Relaxed surfaces of MgNi4O8 (R-3m)

Miller indices refer to the conventional cell with roughly a = 5.7 Å, c = 14.8 Å. A slab's termination, or an adsorbate's site, needn't be the most stable one. Unless it was free, the lattice is the bulk crystal's, which may come from another functional.

A (0001) slab (4 Mg, 16 Ni and 32 O atoms), relaxed in RPBE:
52
Lattice="5.7785 0 0 0 10.0029 0 0 0 24.3634" pbc="T T F"
Mg 2.889 8.388 7.486
O 2.889 6.765 8.558
O 1.496 9.151 8.6
O 4.282 9.151 8.6
O 2.889 1.68 8.722
O 0 1.751 8.739
O 0 6.654 8.651
O 1.445 4.145 8.753
O 4.333 4.145 8.753
Ni 0 4.991 9.641
Ni 1.431 7.494 9.628
Ni 4.348 7.494 9.628
Ni 0 0.043 9.724
Ni 2.889 0.031 9.675
Ni 1.444 2.511 9.688
Ni 4.334 2.511 9.688
Ni 2.889 4.979 9.728
O 0 3.353 10.627
O 1.376 5.899 10.644
O 4.402 5.899 10.644
O 2.889 8.334 10.575
O 1.554 0.884 10.712
O 4.225 0.884 10.712
O 2.889 3.197 10.75
O 0 8.2 10.66
Mg 2.889 1.662 12.2
Mg 0 6.671 12.164
O 0 5.136 13.614
O 2.889 0.133 13.704
O 1.513 2.434 13.721
O 4.266 2.434 13.721
O 2.889 4.98 13.737
O 1.336 7.45 13.652
O 4.443 7.45 13.652
O 0 -0.001 13.79
Ni 0 3.354 14.636
Ni 2.889 8.29 14.64
Ni 1.458 0.839 14.737
Ni 4.32 0.839 14.737
Ni 2.889 3.342 14.724
Ni 1.445 5.822 14.676
Ni 4.333 5.822 14.676
Ni 0 8.302 14.689
O 1.444 4.188 15.611
O 4.334 4.188 15.611
O 2.889 6.582 15.625
O 0 6.653 15.643
O 2.889 1.679 15.713
O 0 1.568 15.806
O 1.393 9.185 15.765
O 4.386 9.185 15.765
Mg 0 9.948 16.878

A (0001) slab with C added as an adsorbate (1 C, 4 Mg, 16 Ni and 32 O atoms, net moment 3 μB), relaxed in RPBE with the first 35 atoms held:
53
Lattice="5.7785 0 0 0 10.0029 0 0 0 24.3634" pbc="T T F"
Mg 2.889 8.388 6.236
O 2.889 6.765 7.308
O 1.496 9.151 7.35
O 4.282 9.151 7.35
O 0 6.654 7.401
O 2.889 1.68 7.472
O 0 1.751 7.489
O 1.445 4.145 7.503
O 4.333 4.145 7.503
Ni 2.889 0.031 8.425
Ni 1.444 2.511 8.438
Ni 4.334 2.511 8.438
Ni 0 4.991 8.391
Ni 1.431 7.494 8.378
Ni 4.348 7.494 8.378
Ni 0 0.043 8.474
Ni 2.889 4.979 8.478
O 2.889 8.334 9.325
O 0 3.353 9.377
O 1.376 5.899 9.394
O 4.402 5.899 9.394
O 0 8.2 9.41
O 1.554 0.884 9.462
O 4.225 0.884 9.462
O 2.889 3.197 9.5
Mg 0 6.671 10.914
Mg 2.889 1.662 10.95
O 0 5.136 12.364
O 1.336 7.45 12.402
O 4.443 7.45 12.402
O 0 -0.001 12.54
O 2.889 0.133 12.454
O 1.513 2.434 12.471
O 4.266 2.434 12.471
O 2.889 4.98 12.487
Ni 0 3.338 13.385
Ni 1.443 5.823 13.422
Ni 4.336 5.823 13.422
Ni 0 8.313 13.442
Ni 2.889 8.3 13.415
Ni 1.446 0.826 13.489
Ni 4.332 0.826 13.489
Ni 2.889 3.337 13.47
O 1.43 4.179 14.348
O 4.349 4.179 14.348
O 2.889 1.664 14.443
O 2.889 6.588 14.366
O 0 6.657 14.38
O 0 1.524 14.532
O 1.362 9.194 14.487
O 4.416 9.194 14.487
Mg 0 9.935 15.836
C 5.775 9.922 17.996

A (0001) slab with C added as an adsorbate (1 C, 4 Mg, 16 Ni and 32 O atoms, net moment 3.3 μB), relaxed in RPBE with the first 35 atoms held:
53
Lattice="5.7785 0 0 0 10.0029 0 0 0 24.3634" pbc="T T F"
Mg 2.889 8.388 6.236
O 2.889 6.765 7.308
O 1.496 9.151 7.35
O 4.282 9.151 7.35
O 0 6.654 7.401
O 2.889 1.68 7.472
O 0 1.751 7.489
O 1.445 4.145 7.503
O 4.333 4.145 7.503
Ni 2.889 0.031 8.425
Ni 1.444 2.511 8.438
Ni 4.334 2.511 8.438
Ni 0 4.991 8.391
Ni 1.431 7.494 8.378
Ni 4.348 7.494 8.378
Ni 0 0.043 8.474
Ni 2.889 4.979 8.478
O 2.889 8.334 9.325
O 0 3.353 9.377
O 1.376 5.899 9.394
O 4.402 5.899 9.394
O 0 8.2 9.41
O 1.554 0.884 9.462
O 4.225 0.884 9.462
O 2.889 3.197 9.5
Mg 0 6.671 10.914
Mg 2.889 1.662 10.95
O 0 5.136 12.364
O 1.336 7.45 12.402
O 4.443 7.45 12.402
O 0 -0.001 12.54
O 2.889 0.133 12.454
O 1.513 2.434 12.471
O 4.266 2.434 12.471
O 2.889 4.98 12.487
Ni 2.889 8.366 11.828
Ni 0 3.294 13.317
Ni 0 8.408 13.445
Ni 1.38 0.822 13.535
Ni 4.399 0.822 13.535
Ni 2.889 3.308 13.473
Ni 1.438 5.813 13.466
Ni 4.341 5.813 13.466
O 1.387 4.112 14.337
O 4.391 4.112 14.337
O 0 6.707 14.393
O 2.889 1.624 14.457
O 2.889 6.549 14.738
O 0 9.517 14.924
C 2.889 7.018 16.008
Mg 0 7.814 16.076
O 1.779 7.243 16.59
O 4 7.243 16.59

A (02-21) slab (8 Mg, 32 Ni and 64 O atoms, net moment 18 μB), relaxed in r2SCAN+U:
104
Lattice="10.2954 0 0 3.1004 10.8659 0 0 0 23.972" pbc="T T F"
O 8.326 0.581 7.619
O 9.706 6.047 7.583
O 4.522 6.05 7.584
O 5.322 8.761 7.599
O 2.985 0.705 7.672
O 3.715 3.285 7.675
O 10.761 8.661 7.848
O 9.207 3.292 7.87
Ni 2.284 2.291 8.29
Ni 7.823 2.2 8.364
Ni 8.533 4.921 8.391
Ni 3.261 4.952 8.365
Ni 4.183 7.621 8.38
Ni 9.342 7.628 8.397
Ni 10.161 10.316 8.359
Ni 4.813 10.378 8.362
Mg 4.552 1.646 8.587
O 6.346 1.129 8.833
O 7.125 3.821 9.03
O 8.732 9.298 9.035
O 0.99 1.177 9.079
O 1.776 3.929 9.079
O 2.702 6.643 9.085
O 7.92 6.578 9.062
O 3.439 9.231 9.075
Mg 11.851 8.372 9.609
Mg 10.236 2.982 9.67
O 3.225 2.028 10.129
O 8.519 2.111 10.237
O 10.099 7.521 10.246
O 10.828 10.019 10.228
O 5.588 10.161 10.233
O 9.188 4.641 10.269
O 4.03 4.735 10.257
O 4.808 7.437 10.277
Ni 7.031 0.931 10.791
Ni 1.807 0.951 10.767
Ni 2.579 3.687 10.774
Ni 7.719 3.666 10.811
Ni 3.371 6.385 10.812
Ni 8.543 6.382 10.789
Ni 4.165 9.099 10.802
Ni 9.338 9.101 10.8
O 1.142 2.616 11.268
O 1.928 5.317 11.398
O 2.726 8.047 11.365
O 7.849 8.134 11.431
O 3.513 10.761 11.4
O 6.244 2.715 11.49
O 6.956 5.249 11.466
O 8.548 10.675 11.478
Mg 5.13 4.416 12.008
Mg 6.71 9.832 11.968
O 2.492 0.667 12.488
O 3.29 3.572 12.498
O 3.989 6.113 12.544
O 4.885 8.998 12.504
O 8.324 3.485 12.572
O 9.115 6.197 12.61
O 9.912 8.93 12.576
O 7.598 0.768 12.712
Ni 1.715 2.447 13.19
Ni 6.929 2.432 13.209
Ni 2.5 5.148 13.174
Ni 7.674 5.146 13.17
Ni 3.298 7.863 13.182
Ni 8.468 7.86 13.163
Ni 4.118 10.578 13.161
Ni 9.262 10.561 13.203
O 10.512 1.264 13.735
O 6.248 4.088 13.741
O 11.308 4.231 13.745
O 12.033 6.729 13.723
O 7.031 6.807 13.697
O 7.812 9.51 13.72
O 12.945 9.599 13.698
O 5.513 1.354 13.846
Mg 8.797 0.39 14.308
Mg 10.282 5.874 14.369
O 7.746 2.21 14.9
O 3.106 4.954 14.939
O 8.397 5.008 14.895
O 9.136 7.597 14.893
O 3.921 7.667 14.906
O 10.067 10.32 14.894
O 4.711 10.421 14.942
O 2.39 2.252 15.135
Mg 4.185 1.73 15.389
Ni 0.913 1.179 15.607
Ni 1.676 3.933 15.613
Ni 7.031 3.862 15.619
Ni 2.495 6.623 15.572
Ni 7.654 6.62 15.594
Ni 3.302 9.322 15.576
Ni 8.569 9.292 15.605
Ni 6.453 1.084 15.686
O 9.826 0.085 16.109
O 11.373 5.587 16.13
O 5.018 0.105 16.301
O 5.761 2.682 16.302
O 12.364 8.217 16.338
O 10.725 2.795 16.372
O 6.542 5.465 16.397
O 7.287 8.189 16.373

A (02-21) slab with OH added as an adsorbate (1 H, 8 Mg, 32 Ni and 65 O atoms, net moment 3 μB), relaxed in r2SCAN+U with the first 27 atoms held:
106
Lattice="10.2954 0 0 3.1004 10.8659 0 0 0 23.972" pbc="T T F"
O 4.517 6.041 6.324
O 8.38 0.566 6.444
O 2.968 0.694 6.412
O 3.717 3.251 6.404
O 9.823 6.018 6.432
O 5.399 8.8 6.374
O 9.205 3.292 6.612
O 10.761 8.663 6.587
Ni 2.285 2.296 7.029
Ni 7.828 2.191 7.133
Ni 3.263 4.948 7.091
Ni 4.175 7.623 7.121
Ni 10.166 10.32 7.123
Ni 4.814 10.403 7.109
Ni 8.535 4.925 7.155
Ni 9.35 7.616 7.168
Mg 4.561 1.661 7.319
O 6.346 1.127 7.595
O 0.991 1.166 7.819
O 7.114 3.827 7.782
O 1.762 3.914 7.823
O 7.92 6.58 7.809
O 2.705 6.654 7.809
O 3.441 9.26 7.818
O 8.716 9.296 7.783
Mg 11.863 8.384 8.32
Mg 10.242 2.997 8.392
O 3.227 2.023 8.868
O 8.461 2.035 9
O 9.173 4.62 9.006
O 4.025 4.73 8.997
O 4.81 7.445 8.996
O 10.096 7.56 8.978
O 10.802 10.125 8.993
O 5.599 10.161 8.977
Ni 1.809 0.947 9.51
Ni 2.573 3.684 9.508
Ni 3.371 6.387 9.538
Ni 8.532 6.387 9.541
Ni 4.165 9.104 9.541
Ni 9.336 9.129 9.546
Ni 7.013 0.941 9.561
Ni 7.716 3.645 9.555
O 1.128 2.609 9.999
O 1.925 5.319 10.126
O 2.721 8.056 10.089
O 3.514 10.76 10.144
O 6.286 2.603 10.21
O 6.961 5.215 10.195
O 7.865 8.167 10.164
O 8.63 10.753 10.205
Mg 6.701 9.834 10.727
Mg 5.119 4.421 10.759
O 2.498 0.67 11.224
O 3.289 3.568 11.233
O 4.886 8.994 11.242
O 8.35 3.472 11.31
O 3.989 6.112 11.268
O 9.931 8.939 11.315
O 9.121 6.203 11.351
O 7.656 0.747 11.485
Ni 1.693 2.45 11.918
Ni 7.688 5.14 11.914
Ni 2.502 5.15 11.908
Ni 3.3 7.863 11.921
Ni 8.479 7.866 11.909
Ni 4.123 10.577 11.912
Ni 6.979 2.408 11.972
Ni 9.305 10.561 11.966
O 7.047 6.807 12.43
O 7.83 9.526 12.439
O 10.513 1.254 12.499
O 6.268 4.062 12.455
O 11.309 4.24 12.498
O 12.043 6.73 12.466
O 12.966 9.598 12.472
O 5.583 1.34 12.672
Mg 10.282 5.897 13.136
Mg 8.818 0.38 13.158
O 7.759 2.196 13.641
O 8.412 5.006 13.628
O 3.949 7.634 13.627
O 9.141 7.613 13.631
O 10.067 10.32 13.639
O 3.114 4.944 13.662
O 4.762 10.42 13.664
O 2.383 2.275 13.846
Mg 4.16 1.772 14.108
Ni 1.67 3.932 14.331
Ni 2.516 6.606 14.318
Ni 3.379 9.297 14.336
Ni 6.429 1.097 14.435
Ni 0.958 1.17 14.36
Ni 7.034 3.873 14.373
Ni 7.668 6.609 14.352
Ni 8.557 9.304 14.356
O 9.924 0.048 14.896
O 11.381 5.587 14.868
O 4.954 0.143 14.978
O 5.701 2.684 15
O 10.67 2.818 15.054
O 7.267 8.232 15.096
O 6.54 5.439 15.154
O 12.515 8.165 15.162
O 7.334 0.835 15.938
H 6.754 1.168 16.637

A (02-21) slab with OH added as an adsorbate (1 H, 8 Mg, 32 Ni and 65 O atoms, net moment 5 μB), relaxed in r2SCAN+U with the first 27 atoms held:
106
Lattice="10.2954 0 0 3.1004 10.8659 0 0 0 23.972" pbc="T T F"
O 4.517 6.041 6.324
O 8.38 0.566 6.444
O 2.968 0.694 6.412
O 3.717 3.251 6.404
O 9.823 6.018 6.432
O 5.399 8.8 6.374
O 9.205 3.292 6.612
O 10.761 8.663 6.587
Ni 2.285 2.296 7.029
Ni 7.828 2.191 7.133
Ni 3.263 4.948 7.091
Ni 4.175 7.623 7.121
Ni 10.166 10.32 7.123
Ni 4.814 10.403 7.109
Ni 8.535 4.925 7.155
Ni 9.35 7.616 7.168
Mg 4.561 1.661 7.319
O 6.346 1.127 7.595
O 0.991 1.166 7.819
O 7.114 3.827 7.782
O 1.762 3.914 7.823
O 7.92 6.58 7.809
O 2.705 6.654 7.809
O 3.441 9.26 7.818
O 8.716 9.296 7.783
Mg 11.863 8.384 8.32
Mg 10.242 2.997 8.392
O 3.223 2.024 8.868
O 8.513 2.12 8.961
O 9.178 4.648 9.006
O 4.021 4.732 8.995
O 4.808 7.445 8.999
O 10.094 7.53 8.965
O 10.813 10.02 8.953
O 5.592 10.161 8.974
Ni 1.805 0.948 9.509
Ni 7.017 0.936 9.538
Ni 2.572 3.684 9.508
Ni 3.371 6.386 9.539
Ni 8.532 6.383 9.541
Ni 4.162 9.103 9.539
Ni 9.329 9.102 9.537
Ni 7.712 3.669 9.553
O 1.13 2.61 10
O 1.924 5.319 10.128
O 2.722 8.052 10.094
O 3.508 10.76 10.142
O 6.248 2.709 10.235
O 6.954 5.246 10.22
O 7.849 8.129 10.176
O 8.547 10.674 10.227
Mg 5.123 4.408 10.747
Mg 6.701 9.83 10.708
O 2.489 0.67 11.227
O 3.282 3.569 11.239
O 4.883 8.996 11.242
O 8.332 3.486 11.318
O 3.985 6.11 11.272
O 9.911 8.924 11.316
O 9.116 6.2 11.362
O 7.611 0.75 11.465
Ni 1.686 2.451 11.913
Ni 7.676 5.142 11.923
Ni 2.499 5.15 11.907
Ni 3.297 7.862 11.918
Ni 8.469 7.859 11.911
Ni 9.27 10.55 11.947
Ni 4.115 10.578 11.906
Ni 6.948 2.426 11.957
O 10.5 1.257 12.484
O 6.259 4.078 12.48
O 11.302 4.239 12.495
O 12.037 6.731 12.464
O 7.033 6.808 12.461
O 7.807 9.508 12.458
O 12.952 9.598 12.46
O 5.56 1.339 12.659
Mg 8.8 0.386 13.117
Mg 10.285 5.9 13.123
O 7.737 2.193 13.64
O 3.936 7.643 13.63
O 9.133 7.621 13.644
O 10.041 10.31 13.64
O 3.103 4.945 13.669
O 8.404 5.01 13.651
O 4.743 10.422 13.665
O 2.366 2.273 13.845
Mg 4.15 1.772 14.059
Ni 0.933 1.174 14.349
Ni 1.654 3.934 14.329
Ni 2.501 6.61 14.315
Ni 7.648 6.599 14.333
Ni 3.349 9.305 14.325
Ni 8.55 9.319 14.327
Ni 6.416 1.096 14.426
Ni 7.026 3.861 14.368
O 9.892 0.057 14.874
O 11.367 5.591 14.866
O 4.943 0.119 14.96
O 5.688 2.68 14.989
O 10.65 2.824 15.046
O 7.199 8.242 15.042
O 6.539 5.439 15.136
O 12.487 8.171 15.15
O 7.316 0.83 15.937
H 6.767 1.225 16.63

A (02-21) slab with O added as an adsorbate (8 Mg, 32 Ni and 65 O atoms, net moment 3.5 μB), relaxed in r2SCAN+U with the first 27 atoms held:
105
Lattice="10.2954 0 0 3.1004 10.8659 0 0 0 23.972" pbc="T T F"
O 4.517 6.041 6.324
O 8.38 0.566 6.444
O 2.968 0.694 6.412
O 3.717 3.251 6.404
O 9.823 6.018 6.432
O 5.399 8.8 6.374
O 9.205 3.292 6.612
O 10.761 8.663 6.587
Ni 2.285 2.296 7.029
Ni 7.828 2.191 7.133
Ni 3.263 4.948 7.091
Ni 4.175 7.623 7.121
Ni 10.166 10.32 7.123
Ni 4.814 10.403 7.109
Ni 8.535 4.925 7.155
Ni 9.35 7.616 7.168
Mg 4.561 1.661 7.319
O 6.346 1.127 7.595
O 0.991 1.166 7.819
O 7.114 3.827 7.782
O 1.762 3.914 7.823
O 7.92 6.58 7.809
O 2.705 6.654 7.809
O 3.441 9.26 7.818
O 8.716 9.296 7.783
Mg 11.863 8.384 8.32
Mg 10.242 2.997 8.392
O 3.22 2.021 8.865
O 10.817 10.02 8.95
O 8.518 2.125 8.961
O 4.021 4.723 8.997
O 9.186 4.655 9.002
O 4.804 7.439 9.005
O 10.096 7.528 8.961
O 5.591 10.159 8.983
Ni 1.806 0.941 9.51
Ni 7.013 0.942 9.526
Ni 2.572 3.678 9.503
Ni 3.37 6.379 9.539
Ni 8.533 6.389 9.542
Ni 4.162 9.099 9.546
Ni 9.33 9.104 9.539
Ni 7.718 3.679 9.554
O 1.126 2.609 9.997
O 1.923 5.305 10.139
O 2.722 8.043 10.094
O 6.257 2.72 10.226
O 6.952 5.253 10.224
O 7.847 8.138 10.183
O 8.548 10.674 10.213
O 3.519 10.757 10.16
Mg 6.719 9.84 10.733
Mg 5.139 4.379 10.766
O 2.497 0.669 11.234
O 3.277 3.545 11.238
O 8.351 3.513 11.309
O 3.982 6.082 11.276
O 9.914 8.921 11.311
O 4.878 8.987 11.257
O 7.617 0.763 11.432
O 9.123 6.211 11.359
Ni 1.71 2.431 11.865
Ni 6.956 2.428 11.944
Ni 2.521 5.128 11.904
Ni 7.684 5.154 11.925
Ni 3.284 7.857 11.925
Ni 8.475 7.878 11.917
Ni 4.131 10.566 11.927
Ni 9.274 10.576 11.936
O 12.949 9.613 12.443
O 10.577 1.276 12.52
O 6.277 4.084 12.505
O 12.054 6.696 12.462
O 7.045 6.819 12.487
O 7.819 9.524 12.478
O 5.559 1.36 12.555
O 11.341 4.19 12.594
Mg 8.795 0.398 13.045
Mg 10.282 5.931 13.113
O 7.763 2.187 13.608
O 8.442 5.028 13.629
O 9.163 7.643 13.633
O 10.046 10.353 13.619
O 3.115 4.886 13.67
O 3.896 7.648 13.661
O 4.689 10.388 13.729
O 2.534 2.113 14.31
Ni 1.678 3.905 14.283
Ni 2.505 6.593 14.322
Ni 7.703 6.621 14.349
Ni 3.249 9.268 14.332
Ni 0.87 1.106 14.407
Ni 6.432 1.124 14.388
Ni 7.109 3.881 14.395
Ni 8.593 9.324 14.37
O 10.522 2.815 14.845
O 11.36 5.508 14.85
O 9.758 0.061 14.854
O 7.305 8.234 15.112
O 12.325 8.158 15.08
O 5.119 0.103 15.207
O 5.954 2.675 15.249
O 6.635 5.448 15.192
Mg 4.256 1.835 15.375
O 2.567 2.852 15.604

A (02-21) slab with O added as an adsorbate (8 Mg, 32 Ni and 65 O atoms, net moment 4 μB), relaxed in r2SCAN+U with the first 27 atoms held:
105
Lattice="10.2954 0 0 3.1004 10.8659 0 0 0 23.972" pbc="T T F"
O 4.517 6.041 6.324
O 8.38 0.566 6.444
O 2.968 0.694 6.412
O 3.717 3.251 6.404
O 9.823 6.018 6.432
O 5.399 8.8 6.374
O 9.205 3.292 6.612
O 10.761 8.663 6.587
Ni 2.285 2.296 7.029
Ni 7.828 2.191 7.133
Ni 3.263 4.948 7.091
Ni 4.175 7.623 7.121
Ni 10.166 10.32 7.123
Ni 4.814 10.403 7.109
Ni 8.535 4.925 7.155
Ni 9.35 7.616 7.168
Mg 4.561 1.661 7.319
O 6.346 1.127 7.595
O 0.991 1.166 7.819
O 7.114 3.827 7.782
O 1.762 3.914 7.823
O 7.92 6.58 7.809
O 2.705 6.654 7.809
O 3.441 9.26 7.818
O 8.716 9.296 7.783
Mg 11.863 8.384 8.32
Mg 10.242 2.997 8.392
O 3.224 2.024 8.868
O 8.512 2.12 8.961
O 9.176 4.647 9.006
O 4.023 4.732 8.995
O 4.808 7.445 8.998
O 10.094 7.53 8.964
O 10.812 10.02 8.952
O 5.593 10.16 8.973
Ni 1.808 0.948 9.509
Ni 7.011 0.937 9.534
Ni 2.574 3.684 9.508
Ni 3.372 6.386 9.539
Ni 8.532 6.382 9.54
Ni 4.164 9.103 9.539
Ni 9.328 9.102 9.537
Ni 7.71 3.669 9.553
O 1.133 2.609 10.001
O 1.926 5.318 10.129
O 2.724 8.052 10.094
O 3.511 10.76 10.141
O 6.244 2.711 10.236
O 6.953 5.246 10.221
O 7.849 8.128 10.177
O 8.542 10.672 10.226
Mg 5.125 4.411 10.75
Mg 6.702 9.828 10.709
O 2.493 0.667 11.227
O 3.286 3.571 11.238
O 4.884 8.995 11.243
O 8.33 3.484 11.317
O 3.986 6.113 11.274
O 9.911 8.925 11.314
O 9.117 6.197 11.36
O 7.602 0.752 11.455
Ni 1.701 2.448 11.916
Ni 7.678 5.14 11.923
Ni 2.502 5.151 11.908
Ni 3.295 7.864 11.917
Ni 8.472 7.857 11.911
Ni 4.117 10.578 11.904
Ni 9.267 10.551 11.946
Ni 6.943 2.426 11.957
O 12.949 9.599 12.447
O 10.505 1.261 12.474
O 6.26 4.079 12.484
O 11.309 4.235 12.496
O 12.037 6.731 12.46
O 7.038 6.805 12.463
O 7.811 9.505 12.462
O 5.555 1.338 12.665
Mg 8.802 0.386 13.074
Mg 10.285 5.894 13.116
O 7.751 2.187 13.635
O 8.412 5.006 13.647
O 9.142 7.616 13.64
O 3.924 7.658 13.636
O 10.055 10.305 13.632
O 3.103 4.95 13.673
O 4.723 10.426 13.675
O 2.369 2.263 13.859
Mg 4.157 1.759 14.095
Ni 0.916 1.181 14.347
Ni 1.656 3.933 14.33
Ni 2.492 6.615 14.314
Ni 7.659 6.594 14.336
Ni 3.32 9.316 14.323
Ni 8.568 9.312 14.329
Ni 6.448 1.089 14.429
Ni 7.038 3.856 14.372
O 9.849 0.077 14.856
O 11.363 5.589 14.862
O 4.976 0.107 14.974
O 5.707 2.675 14.985
O 10.633 2.83 15.022
O 7.212 8.24 15.042
O 6.551 5.435 15.14
O 12.454 8.18 15.136
O 7.35 0.818 15.903

A (02-21) slab with O2H added as an adsorbate (1 H, 8 Mg, 32 Ni and 66 O atoms, net moment 3 μB), relaxed in r2SCAN+U with the first 27 atoms held:
107
Lattice="10.2954 0 0 3.1004 10.8659 0 0 0 23.972" pbc="T T F"
O 4.517 6.041 6.324
O 8.38 0.566 6.444
O 2.968 0.694 6.412
O 3.717 3.251 6.404
O 9.823 6.018 6.432
O 5.399 8.8 6.374
O 9.205 3.292 6.612
O 10.761 8.663 6.587
Ni 2.285 2.296 7.029
Ni 7.828 2.191 7.133
Ni 3.263 4.948 7.091
Ni 4.175 7.623 7.121
Ni 10.166 10.32 7.123
Ni 4.814 10.403 7.109
Ni 8.535 4.925 7.155
Ni 9.35 7.616 7.168
Mg 4.561 1.661 7.319
O 6.346 1.127 7.595
O 0.991 1.166 7.819
O 7.114 3.827 7.782
O 1.762 3.914 7.823
O 7.92 6.58 7.809
O 2.705 6.654 7.809
O 3.441 9.26 7.818
O 8.716 9.296 7.783
Mg 11.863 8.384 8.32
Mg 10.242 2.997 8.392
O 3.222 2.026 8.868
O 8.515 2.119 8.961
O 9.18 4.649 9.006
O 4.021 4.734 8.996
O 4.807 7.444 8.999
O 10.098 7.526 8.961
O 10.815 10.018 8.953
O 5.592 10.16 8.973
Ni 1.807 0.949 9.508
Ni 7.014 0.936 9.533
Ni 2.572 3.685 9.509
Ni 3.37 6.387 9.539
Ni 8.533 6.38 9.541
Ni 4.163 9.103 9.538
Ni 9.331 9.099 9.538
Ni 7.713 3.668 9.556
O 1.132 2.61 10.003
O 1.923 5.319 10.134
O 2.723 8.053 10.096
O 3.511 10.76 10.143
O 6.251 2.71 10.231
O 6.951 5.242 10.222
O 7.85 8.125 10.174
O 8.546 10.666 10.217
Mg 5.129 4.402 10.748
Mg 6.709 9.828 10.705
O 2.493 0.666 11.223
O 3.285 3.575 11.238
O 4.885 8.994 11.24
O 8.331 3.484 11.323
O 3.983 6.114 11.274
O 9.909 8.92 11.318
O 9.115 6.194 11.362
O 7.602 0.752 11.455
Ni 1.71 2.445 11.915
Ni 7.673 5.136 11.924
Ni 2.504 5.152 11.91
Ni 3.295 7.863 11.914
Ni 8.468 7.856 11.91
Ni 4.124 10.576 11.901
Ni 9.259 10.561 11.943
Ni 6.934 2.417 11.958
O 10.518 1.259 12.487
O 6.252 4.072 12.484
O 11.319 4.23 12.514
O 12.036 6.73 12.472
O 7.031 6.804 12.463
O 7.803 9.507 12.457
O 12.956 9.598 12.455
O 5.512 1.352 12.556
Mg 8.802 0.394 13.067
Mg 10.275 5.891 13.118
O 7.744 2.183 13.647
O 8.403 5.003 13.649
O 3.932 7.646 13.626
O 9.134 7.612 13.639
O 10.041 10.31 13.631
O 3.114 4.954 13.675
O 4.749 10.416 13.663
O 2.406 2.257 13.848
Mg 4.213 1.753 14.063
Ni 0.959 1.169 14.346
Ni 1.684 3.922 14.332
Ni 2.5 6.614 14.322
Ni 7.646 6.592 14.333
Ni 3.353 9.303 14.317
Ni 8.545 9.31 14.324
Ni 7.02 3.856 14.371
Ni 6.474 1.068 14.514
O 9.891 0.062 14.877
O 11.38 5.58 14.868
O 4.958 0.09 15.008
O 5.721 2.682 15.045
O 7.199 8.229 15.045
O 10.698 2.802 15.06
O 6.543 5.434 15.149
O 12.499 8.175 15.17
O 7.633 0.619 16.163
O 10.683 10.173 16.352
H 11.53 9.962 16.797

A (02-21) slab with O2H added as an adsorbate (1 H, 8 Mg, 32 Ni and 66 O atoms, net moment 5 μB), relaxed in r2SCAN+U with the first 27 atoms held:
107
Lattice="10.2954 0 0 3.1004 10.8659 0 0 0 23.972" pbc="T T F"
O 4.517 6.041 6.324
O 8.38 0.566 6.444
O 2.968 0.694 6.412
O 3.717 3.251 6.404
O 9.823 6.018 6.432
O 5.399 8.8 6.374
O 9.205 3.292 6.612
O 10.761 8.663 6.587
Ni 2.285 2.296 7.029
Ni 7.828 2.191 7.133
Ni 3.263 4.948 7.091
Ni 4.175 7.623 7.121
Ni 10.166 10.32 7.123
Ni 4.814 10.403 7.109
Ni 8.535 4.925 7.155
Ni 9.35 7.616 7.168
Mg 4.561 1.661 7.319
O 6.346 1.127 7.595
O 0.991 1.166 7.819
O 7.114 3.827 7.782
O 1.762 3.914 7.823
O 7.92 6.58 7.809
O 2.705 6.654 7.809
O 3.441 9.26 7.818
O 8.716 9.296 7.783
Mg 11.863 8.384 8.32
Mg 10.242 2.997 8.392
O 3.223 2.021 8.865
O 8.514 2.12 8.96
O 9.183 4.648 9.004
O 4.024 4.73 8.987
O 4.806 7.447 9.001
O 10.095 7.531 8.965
O 10.812 10.02 8.952
O 5.587 10.159 8.981
Ni 1.804 0.947 9.511
Ni 7.01 0.939 9.528
Ni 2.576 3.682 9.505
Ni 3.373 6.384 9.537
Ni 8.537 6.384 9.54
Ni 4.155 9.105 9.545
Ni 9.329 9.103 9.538
Ni 7.717 3.671 9.553
O 1.132 2.614 10.006
O 1.929 5.313 10.129
O 2.719 8.047 10.101
O 3.506 10.764 10.148
O 6.253 2.715 10.232
O 6.962 5.248 10.219
O 7.849 8.132 10.179
O 8.544 10.67 10.227
Mg 5.132 4.404 10.738
Mg 6.696 9.828 10.717
O 2.496 0.669 11.224
O 3.294 3.56 11.228
O 8.337 3.488 11.318
O 4.004 6.093 11.258
O 9.914 8.929 11.317
O 4.865 8.992 11.258
O 7.6 0.759 11.442
O 9.128 6.201 11.363
Ni 1.721 2.437 11.913
Ni 2.536 5.148 11.904
Ni 7.685 5.145 11.922
Ni 3.298 7.873 11.926
Ni 8.476 7.862 11.91
Ni 4.121 10.588 11.924
Ni 9.267 10.56 11.944
Ni 6.943 2.427 11.953
O 10.522 1.273 12.515
O 6.266 4.08 12.481
O 12.083 6.728 12.459
O 7.041 6.81 12.463
O 7.813 9.512 12.464
O 12.955 9.635 12.492
O 5.533 1.351 12.593
O 11.359 4.231 12.574
Mg 8.801 0.405 13.023
Mg 10.31 5.935 13.137
O 7.758 2.188 13.639
O 3.162 4.938 13.648
O 8.416 5.018 13.644
O 9.145 7.623 13.636
O 3.959 7.657 13.63
O 10.064 10.32 13.645
O 4.742 10.45 13.681
O 2.427 2.267 13.826
Mg 4.208 1.755 14.091
Ni 1.704 3.934 14.321
Ni 2.557 6.6 14.332
Ni 7.662 6.603 14.331
Ni 3.364 9.267 14.344
Ni 8.566 9.315 14.326
Ni 0.985 1.241 14.363
Ni 7.04 3.871 14.363
Ni 6.465 1.093 14.453
O 9.808 0.113 14.911
O 11.394 5.575 14.857
O 5 0.099 15.024
O 5.738 2.687 15.031
O 10.773 2.832 15.071
O 6.562 5.443 15.146
O 7.222 8.239 15.05
O 12.491 8.173 15.143
H 9.461 0.196 15.804
O 7.413 0.829 16.381
O 6.767 1.057 17.379
